Relaxed structures from a DFT study of these cases:
- RuO4 adsorbed on amorphous MoO3 with 4.1 OH per nm² (a model of molybdenum's native oxide)
- the reaction O-H* + RuO4 → O-RuO3(OH)* on amorphous MoO3 with 4.1 OH per nm² (a model of molybdenum's native oxide)
- the reaction RuO4 → RuO4 (which only trades O with the surface, and is left with no bond to it) on amorphous MoO3 with 4.1 OH per nm² (a model of molybdenum's native oxide)
- the reaction O-H* + RuO4 → O* and (RuO4·H)* on amorphous MoO3 with 4.1 OH per nm² (a model of molybdenum's native oxide)

They can include metastable forms and reference structures, such as a clean host or a free molecule. Learned potentials proposed many of the starting structures, and made any amorphous part.

A slab (H6Mo24O79Ru), relaxed in r2SCAN+rVV10 with the first 43 atoms held:
110
Lattice="13 0 0 -6.5 11.2583 0 0 0 30" pbc="T T F"
O -2.15 4.494 6
O -0.95 9.185 7.228
O 8.567 1.091 7.396
Mo -2.117 4.834 7.626
O -1.539 6.527 7.747
O 6.435 5.624 7.984
O 9.152 5.327 8.115
O -0.499 4.086 8.322
O 10.257 3.019 8.43
O 5.812 8.746 8.506
O 2.169 2.164 8.592
O 3.189 4.625 8.637
Mo -1.074 8.255 8.609
O 0.763 7.199 8.722
Mo 8.962 1.84 8.828
O 2.924 8.847 8.979
O 7.749 3.328 9.081
Mo 7.602 5.463 9.164
O -2.623 8.65 9.317
O 4.824 2.537 9.488
Mo 2.947 3.269 9.6
O 0.022 9.267 9.84
O 9.829 0.616 9.915
O -0.38 1.605 9.936
O 7.693 7.056 9.885
Mo 1.635 8.255 9.87
Mo -0.29 3.282 9.985
O -5.095 9.765 10.029
O 7.378 1.193 10.089
Mo 6.277 8.704 10.109
O -2.503 11.09 10.23
Mo 6.331 2.698 10.397
O 1.331 3.843 10.587
O 6.424 4.612 10.554
O -1.199 6.78 10.633
O 5.244 7.024 10.683
O 5.21 9.742 10.908
Mo -3.538 9.984 10.949
O 9.081 5.018 10.977
O -1.529 3.874 11.064
O 2.178 7.141 11.236
O 3.85 4.557 11.278
O 2.118 9.838 11.312
O 3.042 2.052 11.451
Mo 9.026 0.251 11.621
O 9.082 2.449 11.697
Mo 4.909 5.76 11.886
O -2.717 8.586 11.97
O 5.972 2.443 12.056
Mo 9.677 4.037 12.274
Mo -1.508 7.236 12.258
O -4.085 10.902 12.347
O 7.096 8.277 12.355
O 10.328 0.198 12.66
O 7.539 0.514 12.847
O 0.163 7.736 12.766
O -2.143 5.754 12.94
O 0.855 2.054 13.006
Mo 2.749 1.691 13.131
O 6.111 5.109 13.103
O 3.916 6.669 13.073
Mo 1.948 7.057 13.214
O 11.103 3.111 13.503
O 4.568 0.715 13.604
O 8.607 4.384 13.606
O 1.478 5.566 13.833
O 3.343 3.071 13.883
Mo 6.284 1.163 13.984
Mo 7.058 8.373 14.092
Mo -0.516 2.273 14.24
O -1.864 8.04 14.424
O 2.197 8.168 14.494
O 6.561 2.851 14.632
O -4.516 9.152 14.723
O 5.642 9.238 14.675
O 7.185 6.7 14.812
O 11.97 0.735 14.891
O 2.141 0.751 14.89
Mo 6.761 4.738 14.899
H -2.246 10.738 14.93
H 2.835 9.51 15.036
O 6.581 0.228 15.342
O 3.301 10.346 15.329
O 0.072 3.228 15.52
O 5.367 4.955 15.789
O -2.473 10.379 15.813
H -0.772 4.668 15.918
H 8.528 6.856 15.95
Mo -2.444 8.374 16.014
O -1.499 5.31 16.099
O 8.043 4.633 16.193
O -3.562 6.805 16.317
Mo 4.848 10.445 16.283
Mo -4.404 11.034 16.4
O 10.215 2.94 16.583
O -6.136 10.651 16.617
Mo 9.921 4.619 16.798
O -1.157 8.118 17.035
H 10.676 1.467 17.123
O 4.776 9.114 17.293
O -3.866 9.263 17.323
O 10.914 0.543 17.419
O 2.453 0.867 17.611
H -4.59 8.708 17.654
O 6.998 7.344 17.76
O 4.455 6.434 18.369
O 9.896 4.879 18.454
O 6.613 4.807 18.765
Ru 6.067 6.393 18.82
O 6.226 6.982 20.383

A slab (H6Mo24O79Ru), relaxed in r2SCAN+rVV10 with the first 43 atoms held:
110
Lattice="13 0 0 -6.5 11.2583 0 0 0 30" pbc="T T F"
O -2.15 4.494 6
O -0.95 9.185 7.228
O 8.567 1.091 7.396
Mo -2.117 4.834 7.626
O -1.539 6.527 7.747
O 6.435 5.624 7.984
O 9.152 5.327 8.115
O -0.499 4.086 8.322
O 10.257 3.019 8.43
O 5.812 8.746 8.506
O 2.169 2.164 8.592
O 3.189 4.625 8.637
Mo -1.074 8.255 8.609
O 0.763 7.199 8.722
Mo 8.962 1.84 8.828
O 2.924 8.847 8.979
O 7.749 3.328 9.081
Mo 7.602 5.463 9.164
O -2.623 8.65 9.317
O 4.824 2.537 9.488
Mo 2.947 3.269 9.6
O 0.022 9.267 9.84
O 9.829 0.616 9.915
O -0.38 1.605 9.936
O 7.693 7.056 9.885
Mo 1.635 8.255 9.87
Mo -0.29 3.282 9.985
O -5.095 9.765 10.029
O 7.378 1.193 10.089
Mo 6.277 8.704 10.109
O -2.503 11.09 10.23
Mo 6.331 2.698 10.397
O 1.331 3.843 10.587
O 6.424 4.612 10.554
O -1.199 6.78 10.633
O 5.244 7.024 10.683
O 5.21 9.742 10.908
Mo -3.538 9.984 10.949
O 9.081 5.018 10.977
O -1.529 3.874 11.064
O 2.178 7.141 11.236
O 3.85 4.557 11.278
O 2.118 9.838 11.312
O 3.038 2.046 11.444
Mo 9.008 0.254 11.617
O 9.059 2.457 11.718
Mo 4.913 5.758 11.886
O -2.715 8.587 11.973
O 5.956 2.445 12.051
Mo 9.683 4.043 12.275
Mo -1.504 7.238 12.258
O -4.09 10.896 12.347
O 7.11 8.25 12.363
O 10.299 0.21 12.67
O 7.494 0.496 12.82
O 0.164 7.744 12.771
O -2.121 5.751 12.937
O 0.851 2.037 13.003
Mo 2.754 1.694 13.128
O 6.124 5.117 13.102
O 3.916 6.663 13.072
Mo 1.947 7.049 13.213
O 11.106 3.101 13.495
O 4.56 0.717 13.594
O 8.64 4.436 13.615
O 1.47 5.553 13.815
O 3.325 3.092 13.86
Mo 6.281 1.153 13.989
Mo 7.046 8.369 14.097
Mo -0.517 2.263 14.238
O -1.89 8.025 14.439
O 2.192 8.145 14.506
O 6.707 2.833 14.574
O 5.633 9.267 14.628
O -4.531 9.14 14.75
O 11.955 0.733 14.903
O 2.129 0.761 14.894
Mo 6.781 4.723 14.893
O 7.128 6.712 14.868
H -2.272 10.741 14.921
H 2.81 9.49 15.037
O 6.609 0.186 15.321
O 3.272 10.331 15.327
O 0.071 3.232 15.507
O 5.363 4.822 15.761
O -2.494 10.382 15.806
H -0.797 4.683 15.877
H 8.517 6.86 15.945
Mo -2.463 8.375 16.027
O -1.535 5.31 16.059
O 8.044 4.64 16.206
O 4.64 2.001 16.263
Mo 4.829 10.429 16.262
O -3.602 6.832 16.378
Mo -4.422 11.049 16.401
O 10.213 2.92 16.588
O -6.142 10.647 16.606
Mo 9.915 4.596 16.803
O -1.173 8.121 17.045
H 10.659 1.425 17.144
O 4.809 9.068 17.23
O 10.894 0.499 17.432
O -3.841 9.312 17.361
O 2.403 0.885 17.629
O 6.93 2.368 17.718
Ru 5.321 1.882 17.81
H -4.503 8.799 17.837
O 5.254 0.293 18.349
O 9.929 4.857 18.459
O 4.505 2.887 18.877

A slab (H6Mo24O79Ru), relaxed in r2SCAN+rVV10 with the first 43 atoms held:
110
Lattice="13 0 0 -6.5 11.2583 0 0 0 30" pbc="T T F"
O -2.15 4.494 6
O -0.95 9.185 7.228
O 8.567 1.091 7.396
Mo -2.117 4.834 7.626
O -1.539 6.527 7.747
O 6.435 5.624 7.984
O 9.152 5.327 8.115
O -0.499 4.086 8.322
O 10.257 3.019 8.43
O 5.812 8.746 8.506
O 2.169 2.164 8.592
O 3.189 4.625 8.637
Mo -1.074 8.255 8.609
O 0.763 7.199 8.722
Mo 8.962 1.84 8.828
O 2.924 8.847 8.979
O 7.749 3.328 9.081
Mo 7.602 5.463 9.164
O -2.623 8.65 9.317
O 4.824 2.537 9.488
Mo 2.947 3.269 9.6
O 0.022 9.267 9.84
O 9.829 0.616 9.915
O -0.38 1.605 9.936
O 7.693 7.056 9.885
Mo 1.635 8.255 9.87
Mo -0.29 3.282 9.985
O -5.095 9.765 10.029
O 7.378 1.193 10.089
Mo 6.277 8.704 10.109
O -2.503 11.09 10.23
Mo 6.331 2.698 10.397
O 1.331 3.843 10.587
O 6.424 4.612 10.554
O -1.199 6.78 10.633
O 5.244 7.024 10.683
O 5.21 9.742 10.908
Mo -3.538 9.984 10.949
O 9.081 5.018 10.977
O -1.529 3.874 11.064
O 2.178 7.141 11.236
O 3.85 4.557 11.278
O 2.118 9.838 11.312
O 3.047 2.052 11.445
Mo 9.026 0.25 11.621
O 9.074 2.451 11.705
Mo 4.91 5.758 11.887
O -2.714 8.587 11.973
O 5.971 2.438 12.054
Mo 9.677 4.038 12.275
Mo -1.508 7.234 12.258
O -4.08 10.902 12.349
O 7.077 8.318 12.396
O 10.321 0.196 12.67
O 7.535 0.503 12.84
O 0.158 7.742 12.775
O -2.131 5.746 12.935
O 0.863 2.059 13.005
Mo 2.76 1.699 13.129
O 6.107 5.072 13.084
O 3.923 6.671 13.076
Mo 1.959 7.084 13.215
O 11.109 3.101 13.483
O 4.569 0.729 13.611
O 8.621 4.398 13.62
O 3.343 3.088 13.872
O 1.492 5.608 13.872
Mo 6.294 1.162 13.985
Mo 7.039 8.381 14.135
Mo -0.508 2.285 14.236
O -1.909 8.005 14.438
O 2.221 8.225 14.465
O 6.617 2.84 14.619
O 7.099 6.689 14.786
O -4.526 9.132 14.787
O 5.639 9.256 14.755
O 11.992 0.747 14.903
O 2.147 0.761 14.885
Mo 6.763 4.746 14.89
H -2.249 10.74 14.907
H 2.862 9.538 15.062
O 6.586 0.222 15.34
O 3.314 10.362 15.409
O 0.07 3.268 15.499
O 5.344 4.877 15.755
O -2.468 10.387 15.795
H -0.799 4.739 15.856
O -1.54 5.359 16.047
Mo -2.449 8.389 16.028
O 8.018 4.663 16.222
Mo 4.872 10.507 16.332
O -3.566 6.831 16.435
Mo -4.379 11.072 16.409
O 10.211 2.951 16.452
H 8.475 6.976 16.517
O -6.11 10.703 16.657
Mo 9.907 4.616 16.76
O -1.122 8.176 17.008
H 10.686 1.553 17.066
O 10.941 0.647 17.412
O 4.815 9.231 17.424
O -3.826 9.322 17.369
O 2.502 0.925 17.595
O 6.957 7.447 17.577
H -4.563 8.816 17.743
O 4.317 6.529 17.805
O 9.928 4.779 18.428
Ru 5.783 6.723 18.588
O 6.346 5.206 19.028
O 5.578 7.639 19.977

A slab (H6Mo24O79Ru), relaxed in r2SCAN+rVV10 with the first 43 atoms held:
110
Lattice="13 0 0 -6.5 11.2583 0 0 0 30" pbc="T T F"
O -2.15 4.494 6
O -0.95 9.185 7.228
O 8.567 1.091 7.396
Mo -2.117 4.834 7.626
O -1.539 6.527 7.747
O 6.435 5.624 7.984
O 9.152 5.327 8.115
O -0.499 4.086 8.322
O 10.257 3.019 8.43
O 5.812 8.746 8.506
O 2.169 2.164 8.592
O 3.189 4.625 8.637
Mo -1.074 8.255 8.609
O 0.763 7.199 8.722
Mo 8.962 1.84 8.828
O 2.924 8.847 8.979
O 7.749 3.328 9.081
Mo 7.602 5.463 9.164
O -2.623 8.65 9.317
O 4.824 2.537 9.488
Mo 2.947 3.269 9.6
O 0.022 9.267 9.84
O 9.829 0.616 9.915
O -0.38 1.605 9.936
O 7.693 7.056 9.885
Mo 1.635 8.255 9.87
Mo -0.29 3.282 9.985
O -5.095 9.765 10.029
O 7.378 1.193 10.089
Mo 6.277 8.704 10.109
O -2.503 11.09 10.23
Mo 6.331 2.698 10.397
O 1.331 3.843 10.587
O 6.424 4.612 10.554
O -1.199 6.78 10.633
O 5.244 7.024 10.683
O 5.21 9.742 10.908
Mo -3.538 9.984 10.949
O 9.081 5.018 10.977
O -1.529 3.874 11.064
O 2.178 7.141 11.236
O 3.85 4.557 11.278
O 2.118 9.838 11.312
O 3.036 2.051 11.441
Mo 9.026 0.251 11.619
O 9.074 2.45 11.7
Mo 4.911 5.759 11.887
O -2.71 8.594 11.977
O 5.97 2.442 12.055
Mo 9.671 4.037 12.277
Mo -1.508 7.234 12.258
O -4.093 10.902 12.344
O 7.113 8.251 12.359
O 10.327 0.202 12.66
O 7.531 0.509 12.836
O 0.159 7.736 12.774
O -2.144 5.753 12.936
O 0.845 2.059 12.999
Mo 2.738 1.696 13.123
O 6.111 5.107 13.108
O 3.918 6.67 13.072
Mo 1.949 7.059 13.216
O 11.098 3.112 13.496
O 4.556 0.722 13.582
O 8.607 4.39 13.613
O 1.481 5.567 13.834
O 3.333 3.077 13.872
Mo 6.273 1.152 13.97
Mo 7.057 8.362 14.095
Mo -0.518 2.288 14.241
O -1.889 8.011 14.446
O 2.197 8.168 14.496
O 6.569 2.826 14.63
O 5.659 9.273 14.639
O -4.515 9.12 14.748
O 2.133 0.754 14.875
O 11.973 0.756 14.914
Mo 6.738 4.723 14.912
O 7.136 6.702 14.86
H -2.283 10.709 14.888
H 2.833 9.519 15.036
O 6.554 0.184 15.314
O 3.312 10.359 15.294
O 0.075 3.266 15.499
O 5.325 4.898 15.771
O -2.493 10.373 15.783
H -0.806 4.723 15.868
H 8.5 6.859 15.948
O -1.553 5.339 16.044
Mo -2.472 8.369 16.028
O 8.016 4.616 16.211
Mo 4.849 10.445 16.265
O -3.621 6.831 16.386
Mo -4.401 11.066 16.403
O 10.238 2.931 16.527
O -6.13 10.673 16.625
Mo 9.903 4.594 16.778
H 10.649 1.435 17.127
O -1.184 8.131 17.054
O 4.804 9.084 17.231
O 10.875 0.513 17.433
O -3.834 9.328 17.364
O 7.843 1.461 17.538
O 2.447 0.927 17.59
O 1.536 9.959 17.559
H -4.499 8.826 17.848
O -0.849 11.177 18.201
Ru 7.327 0.04 18.288
O 9.926 4.817 18.439
O 7.786 0.082 19.904

A slab (H6Mo24O79Ru), relaxed in r2SCAN+rVV10 with the first 43 atoms held:
110
Lattice="13 0 0 -6.5 11.2583 0 0 0 30" pbc="T T F"
O -2.15 4.494 6
O -0.95 9.185 7.228
O 8.567 1.091 7.396
Mo -2.117 4.834 7.626
O -1.539 6.527 7.747
O 6.435 5.624 7.984
O 9.152 5.327 8.115
O -0.499 4.086 8.322
O 10.257 3.019 8.43
O 5.812 8.746 8.506
O 2.169 2.164 8.592
O 3.189 4.625 8.637
Mo -1.074 8.255 8.609
O 0.763 7.199 8.722
Mo 8.962 1.84 8.828
O 2.924 8.847 8.979
O 7.749 3.328 9.081
Mo 7.602 5.463 9.164
O -2.623 8.65 9.317
O 4.824 2.537 9.488
Mo 2.947 3.269 9.6
O 0.022 9.267 9.84
O 9.829 0.616 9.915
O -0.38 1.605 9.936
O 7.693 7.056 9.885
Mo 1.635 8.255 9.87
Mo -0.29 3.282 9.985
O -5.095 9.765 10.029
O 7.378 1.193 10.089
Mo 6.277 8.704 10.109
O -2.503 11.09 10.23
Mo 6.331 2.698 10.397
O 1.331 3.843 10.587
O 6.424 4.612 10.554
O -1.199 6.78 10.633
O 5.244 7.024 10.683
O 5.21 9.742 10.908
Mo -3.538 9.984 10.949
O 9.081 5.018 10.977
O -1.529 3.874 11.064
O 2.178 7.141 11.236
O 3.85 4.557 11.278
O 2.118 9.838 11.312
O 3.043 2.052 11.451
Mo 9.026 0.251 11.621
O 9.082 2.449 11.696
Mo 4.909 5.76 11.886
O -2.717 8.586 11.971
O 5.972 2.443 12.056
Mo 9.677 4.037 12.273
Mo -1.508 7.236 12.258
O -4.085 10.902 12.347
O 7.096 8.278 12.355
O 10.328 0.198 12.66
O 7.539 0.514 12.847
O 0.163 7.736 12.765
O -2.143 5.754 12.94
O 0.855 2.053 13.005
Mo 2.749 1.691 13.131
O 6.11 5.109 13.103
O 3.916 6.669 13.073
Mo 1.948 7.057 13.214
O 11.103 3.11 13.503
O 4.568 0.716 13.604
O 8.607 4.383 13.606
O 1.478 5.566 13.833
O 3.343 3.071 13.883
Mo 6.284 1.163 13.984
Mo 7.059 8.373 14.092
Mo -0.516 2.272 14.24
O -1.864 8.04 14.424
O 2.196 8.168 14.494
O 6.561 2.851 14.632
O -4.516 9.153 14.723
O 5.643 9.237 14.676
O 7.188 6.7 14.811
O 11.97 0.735 14.891
O 2.141 0.75 14.89
Mo 6.763 4.738 14.899
H -2.246 10.738 14.93
H 2.836 9.509 15.036
O 6.581 0.228 15.342
O 3.301 10.346 15.33
O 0.072 3.228 15.519
O 5.369 4.956 15.79
O -2.473 10.379 15.812
H -0.771 4.668 15.917
H 8.53 6.856 15.949
Mo -2.444 8.374 16.014
O -1.497 5.31 16.098
O 8.044 4.632 16.193
O -3.561 6.805 16.317
Mo 4.848 10.444 16.284
Mo -4.404 11.034 16.399
O 10.217 2.94 16.583
O -6.136 10.65 16.617
Mo 9.922 4.618 16.797
O -1.155 8.119 17.034
H 10.678 1.466 17.122
O 4.776 9.114 17.294
O -3.865 9.263 17.323
O 10.915 0.543 17.419
O 2.452 0.866 17.612
H -4.589 8.707 17.654
O 6.998 7.344 17.759
O 4.457 6.435 18.376
O 9.898 4.879 18.454
O 6.616 4.806 18.763
Ru 6.07 6.393 18.821
O 6.235 6.981 20.384

A slab (H6Mo24O79Ru), relaxed in r2SCAN+rVV10 with the first 43 atoms held:
110
Lattice="13 0 0 -6.5 11.2583 0 0 0 30" pbc="T T F"
O -2.15 4.494 6
O -0.95 9.185 7.228
O 8.567 1.091 7.396
Mo -2.117 4.834 7.626
O -1.539 6.527 7.747
O 6.435 5.624 7.984
O 9.152 5.327 8.115
O -0.499 4.086 8.322
O 10.257 3.019 8.43
O 5.812 8.746 8.506
O 2.169 2.164 8.592
O 3.189 4.625 8.637
Mo -1.074 8.255 8.609
O 0.763 7.199 8.722
Mo 8.962 1.84 8.828
O 2.924 8.847 8.979
O 7.749 3.328 9.081
Mo 7.602 5.463 9.164
O -2.623 8.65 9.317
O 4.824 2.537 9.488
Mo 2.947 3.269 9.6
O 0.022 9.267 9.84
O 9.829 0.616 9.915
O -0.38 1.605 9.936
O 7.693 7.056 9.885
Mo 1.635 8.255 9.87
Mo -0.29 3.282 9.985
O -5.095 9.765 10.029
O 7.378 1.193 10.089
Mo 6.277 8.704 10.109
O -2.503 11.09 10.23
Mo 6.331 2.698 10.397
O 1.331 3.843 10.587
O 6.424 4.612 10.554
O -1.199 6.78 10.633
O 5.244 7.024 10.683
O 5.21 9.742 10.908
Mo -3.538 9.984 10.949
O 9.081 5.018 10.977
O -1.529 3.874 11.064
O 2.178 7.141 11.236
O 3.85 4.557 11.278
O 2.118 9.838 11.312
O 3.031 2.033 11.429
Mo 9.023 0.251 11.621
O 9.076 2.451 11.702
Mo 4.911 5.76 11.885
O -2.708 8.591 11.975
O 5.971 2.446 12.056
Mo 9.673 4.039 12.277
Mo -1.508 7.233 12.259
O 7.126 8.267 12.348
O -4.086 10.899 12.349
O 10.324 0.199 12.662
O 7.536 0.516 12.849
O 0.161 7.728 12.779
O -2.142 5.75 12.935
O 0.86 2.052 13.014
Mo 2.761 1.698 13.12
O 6.129 5.129 13.098
O 3.917 6.663 13.072
Mo 1.942 7.028 13.212
O 11.106 3.103 13.495
O 4.568 0.718 13.594
O 8.613 4.39 13.618
O 3.37 3.099 13.815
O 1.479 5.511 13.773
Mo 6.28 1.17 13.983
Mo 7.074 8.379 14.083
Mo -0.515 2.273 14.239
O -1.889 8.01 14.444
O 2.19 8.096 14.527
O 6.546 2.861 14.629
O 5.66 9.265 14.632
O -4.507 9.155 14.733
O 7.176 6.718 14.842
O 11.964 0.741 14.898
O 2.174 0.788 14.903
Mo 6.737 4.746 14.905
H -2.248 10.711 14.923
H 2.843 9.452 15.059
O 6.575 0.24 15.345
O 3.303 10.295 15.339
O 0.067 3.247 15.513
H -0.821 4.707 15.85
O 5.324 4.971 15.753
O -2.47 10.368 15.812
H 8.507 6.857 15.921
O -1.573 5.316 16.027
Mo -2.462 8.356 16.032
O 8.003 4.626 16.216
Mo 4.864 10.42 16.269
O -3.621 6.826 16.376
Mo -4.386 11.059 16.405
O 2.933 3.43 16.532
O 10.193 2.918 16.566
O -6.115 10.667 16.596
O 1.449 5.75 16.679
Mo 9.889 4.593 16.787
H 10.676 1.422 17.135
O -1.179 8.087 17.054
O 4.857 9.068 17.249
O 10.915 0.499 17.424
O -3.836 9.305 17.356
O 2.443 0.879 17.636
Ru 2.121 4.484 17.563
H -4.506 8.799 17.829
O 0.902 3.661 18.382
O 9.922 4.848 18.442
O 3.216 5.11 18.675

A slab (H6Mo24O79Ru), relaxed in r2SCAN+rVV10 with the first 43 atoms held:
110
Lattice="13 0 0 -6.5 11.2583 0 0 0 30" pbc="T T F"
O -2.151 4.494 6
O -0.95 9.185 7.229
O 8.567 1.091 7.396
Mo -2.117 4.834 7.626
O -1.539 6.527 7.747
O 6.435 5.624 7.984
O 9.152 5.327 8.115
O -0.499 4.087 8.322
O 10.257 3.019 8.43
O 5.813 8.746 8.506
O 2.169 2.164 8.592
O 3.189 4.625 8.637
Mo -1.074 8.255 8.609
O 0.763 7.199 8.722
Mo 8.963 1.84 8.828
O 2.924 8.847 8.979
O 7.749 3.328 9.081
Mo 7.602 5.463 9.164
O -2.623 8.65 9.317
O 4.824 2.537 9.488
Mo 2.947 3.269 9.6
O 0.022 9.267 9.84
O 9.829 0.616 9.915
O -0.38 1.605 9.937
O 7.693 7.056 9.885
Mo 1.635 8.255 9.87
Mo -0.291 3.282 9.985
O -5.095 9.765 10.029
O 7.378 1.193 10.089
Mo 6.277 8.704 10.109
O -2.503 11.09 10.23
Mo 6.331 2.698 10.397
O 1.331 3.843 10.587
O 6.424 4.612 10.554
O -1.199 6.78 10.633
O 5.244 7.024 10.683
O 5.21 9.742 10.908
Mo -3.538 9.984 10.949
O 9.081 5.018 10.977
O -1.529 3.874 11.064
O 2.178 7.141 11.236
O 3.85 4.557 11.278
O 2.118 9.838 11.312
O 3.044 2.052 11.447
Mo 9.023 0.251 11.621
O 9.074 2.452 11.706
Mo 4.91 5.757 11.887
O -2.708 8.593 11.978
O 5.97 2.438 12.054
Mo 9.672 4.041 12.279
Mo -1.504 7.235 12.258
O -4.083 10.902 12.349
O 7.112 8.302 12.388
O 10.325 0.2 12.662
O 7.537 0.509 12.847
O 0.166 7.739 12.765
O -2.137 5.752 12.936
O 0.856 2.05 13.007
Mo 2.754 1.696 13.127
O 6.097 5.068 13.088
O 3.919 6.67 13.076
Mo 1.955 7.066 13.214
O 11.104 3.112 13.493
O 4.564 0.727 13.606
O 8.613 4.399 13.619
O 1.482 5.58 13.843
O 3.334 3.082 13.878
Mo 6.287 1.168 13.986
Mo 7.056 8.381 14.125
Mo -0.516 2.283 14.238
O -1.858 8.011 14.438
O 2.204 8.187 14.486
O 6.587 2.848 14.627
O 5.65 9.28 14.686
O 7.071 6.695 14.787
O -4.505 9.128 14.786
O 2.142 0.752 14.89
O 11.964 0.752 14.902
Mo 6.738 4.754 14.904
H -2.269 10.727 14.883
H 2.834 9.52 15.029
O 6.579 0.23 15.343
O 3.297 10.354 15.339
O 0.067 3.256 15.506
O 5.325 4.904 15.773
O -2.471 10.38 15.779
H -0.809 4.714 15.85
O -1.545 5.343 16.034
Mo -2.445 8.383 16.014
O 8.007 4.657 16.219
Mo 4.846 10.461 16.285
O -3.565 6.828 16.364
Mo -4.399 11.032 16.393
O 10.202 2.95 16.519
H 8.499 7.053 16.561
O -6.138 10.688 16.631
Mo 9.896 4.624 16.758
O -1.152 8.172 17.043
H 10.672 1.482 17.102
O 4.778 9.128 17.301
O 10.906 0.564 17.416
O -3.826 9.307 17.38
O 7.265 7.875 17.463
O 2.484 0.854 17.611
H 6.448 7.45 17.773
O 9.898 4.857 18.421
Ru -4.78 8.612 18.992
O -3.369 7.881 19.507
O -4.922 10.19 19.532
O 7.005 7.805 19.846

A slab (H6Mo24O79Ru), relaxed in r2SCAN+rVV10 with the first 43 atoms held:
110
Lattice="13 0 0 -6.5 11.2583 0 0 0 30" pbc="T T F"
O -2.15 4.494 6
O -0.95 9.185 7.229
O 8.567 1.091 7.396
Mo -2.117 4.834 7.626
O -1.539 6.527 7.747
O 6.435 5.624 7.984
O 9.152 5.327 8.115
O -0.499 4.086 8.322
O 10.257 3.019 8.43
O 5.812 8.746 8.506
O 2.169 2.164 8.592
O 3.189 4.625 8.637
Mo -1.074 8.255 8.609
O 0.763 7.199 8.722
Mo 8.962 1.84 8.828
O 2.924 8.847 8.979
O 7.749 3.328 9.081
Mo 7.602 5.463 9.164
O -2.623 8.65 9.317
O 4.824 2.537 9.488
Mo 2.947 3.269 9.6
O 0.022 9.267 9.84
O 9.829 0.616 9.915
O -0.38 1.605 9.937
O 7.693 7.056 9.885
Mo 1.635 8.255 9.87
Mo -0.29 3.282 9.985
O -5.095 9.765 10.029
O 7.378 1.193 10.089
Mo 6.277 8.704 10.109
O -2.503 11.09 10.23
Mo 6.331 2.698 10.397
O 1.331 3.843 10.587
O 6.424 4.612 10.554
O -1.199 6.78 10.633
O 5.244 7.024 10.683
O 5.21 9.742 10.908
Mo -3.538 9.984 10.949
O 9.081 5.018 10.977
O -1.529 3.874 11.064
O 2.178 7.141 11.236
O 3.85 4.557 11.278
O 2.118 9.838 11.312
O 3.038 2.046 11.444
Mo 9.008 0.254 11.616
O 9.059 2.457 11.718
Mo 4.913 5.758 11.886
O -2.715 8.588 11.973
O 5.956 2.446 12.051
Mo 9.682 4.043 12.275
Mo -1.504 7.238 12.258
O -4.09 10.896 12.347
O 7.109 8.25 12.363
O 10.298 0.211 12.67
O 7.494 0.496 12.82
O 0.164 7.744 12.771
O -2.121 5.751 12.937
O 0.851 2.038 13.004
Mo 2.754 1.694 13.128
O 6.125 5.117 13.101
O 3.916 6.663 13.073
Mo 1.947 7.049 13.213
O 11.105 3.101 13.495
O 4.56 0.717 13.593
O 8.64 4.437 13.615
O 1.47 5.553 13.815
O 3.325 3.093 13.86
Mo 6.28 1.154 13.989
Mo 7.046 8.369 14.097
Mo -0.517 2.264 14.238
O -1.89 8.025 14.439
O 2.192 8.144 14.506
O 6.708 2.833 14.573
O 5.633 9.266 14.628
O -4.531 9.14 14.75
O 11.955 0.733 14.902
O 2.129 0.76 14.893
Mo 6.781 4.723 14.892
O 7.129 6.712 14.868
H -2.272 10.74 14.921
H 2.81 9.49 15.037
O 6.609 0.187 15.321
O 3.272 10.331 15.327
O 0.07 3.231 15.508
O 5.363 4.822 15.76
O -2.494 10.382 15.806
H -0.798 4.684 15.876
H 8.516 6.86 15.945
Mo -2.464 8.375 16.027
O -1.536 5.311 16.058
O 8.044 4.64 16.206
O 4.638 2.002 16.26
Mo 4.829 10.429 16.262
O -3.603 6.833 16.378
Mo -4.422 11.05 16.401
O 10.213 2.92 16.586
O -6.142 10.647 16.606
Mo 9.915 4.596 16.802
O -1.173 8.12 17.044
H 10.659 1.426 17.142
O 4.81 9.068 17.23
O 10.894 0.5 17.431
O -3.842 9.312 17.361
O 2.403 0.885 17.629
O 6.927 2.372 17.717
Ru 5.318 1.886 17.808
H -4.504 8.8 17.837
O 5.252 0.298 18.35
O 9.929 4.855 18.458
O 4.502 2.892 18.873
